Relaxed structures: In0.6875Ga0.3125As0.8125P0.1875/In0.5625Al0.4375P on InP(001)

Each layer is strained to the substrate's lattice, and an alloy is one quasirandom cell.

A superlattice of the two layers (Al11As20Ga6In31P28), relaxed in r2SCAN:
96
Lattice="8.3226 0 0 0 8.3226 0 0 0 34.2692" pbc="T T T"
In 8.262 8.307 0.637
In 4.175 4.173 0.734
Ga 8.299 4.171 0.651
In 4.226 8.304 0.702
As 2.062 0.02 2.141
As 1.945 4.142 2.136
As 6.371 4.171 2.173
P 6.264 8.308 2.199
In 6.294 2.033 3.698
In 2.018 2.062 3.747
In 2.027 6.258 3.676
In 6.291 6.284 3.712
As 4.172 2.069 5.222
As 4.143 6.247 5.182
As 0.016 6.355 5.325
As 8.3 1.954 5.387
In 4.138 4.177 6.744
In 0.014 4.184 6.769
In 4.177 8.298 6.795
Ga 8.294 8.278 6.84
P 6.335 8.213 8.205
As 6.231 4.271 8.271
As 1.981 8.315 8.289
As 2.083 4.168 8.357
In 6.283 2.031 9.612
Ga 6.236 6.297 9.64
Ga 2.037 2.068 9.666
Ga 2.095 6.258 9.693
P 4.179 6.291 10.914
As 4.075 2.042 10.999
As 0.082 2.15 11.145
As 8.313 6.19 11.056
In 4.153 4.229 12.418
Ga 0.012 4.193 12.51
In 4.179 8.264 12.526
In 8.311 8.306 12.625
As 2.011 4.198 13.945
As 6.316 4.163 13.91
P 6.206 0.005 14.051
As 2.124 8.302 14.116
In 6.219 2.082 15.52
In 6.232 6.248 15.496
In 2.108 2.135 15.569
In 2.097 6.199 15.625
As 8.311 2.062 17.079
As 8.282 6.265 17.082
As 4.179 2.193 17.173
As 4.211 6.132 17.152
Al 4.194 4.176 18.622
In 8.286 4.169 18.598
In 4.184 8.311 18.623
In 8.298 8.318 18.67
P 2.175 4.257 19.91
P 6.145 4.155 20.02
P 2.09 8.232 20.086
P 6.23 0.008 20.175
Al 6.224 2.132 21.347
Al 2.098 6.187 21.309
Al 6.224 6.193 21.32
In 2.1 2.141 21.361
P 8.321 6.123 22.543
P 4.162 6.134 22.57
P 4.281 2.182 22.708
P 8.206 2.19 22.675
Al 4.195 4.198 23.974
Al 8.288 4.196 23.967
In 4.197 8.279 23.978
In 8.282 8.28 23.977
P 2.083 4.165 25.162
P 6.24 4.282 25.281
P 2.088 0.004 25.369
P 6.229 8.216 25.49
In 2.106 2.144 26.736
In 6.222 2.144 26.741
In 2.106 6.186 26.73
Al 6.226 6.191 26.734
P 8.215 6.214 28.03
P 4.279 6.123 28.129
P 0.004 2.095 28.156
P 4.163 2.189 28.255
In 8.284 8.274 29.524
Al 4.195 4.197 29.551
In 8.288 4.198 29.564
In 4.203 8.278 29.559
P 2.186 4.285 30.855
P 6.136 4.168 30.965
P 2.065 8.198 30.955
P 6.263 8.316 31.082
In 2.087 2.11 32.222
Al 6.234 2.12 32.248
Al 2.089 6.208 32.255
Al 6.232 6.201 32.261
P 8.316 6.123 33.507
P 4.164 6.232 33.49
P 4.266 2.085 33.556
P 8.219 2.193 33.571
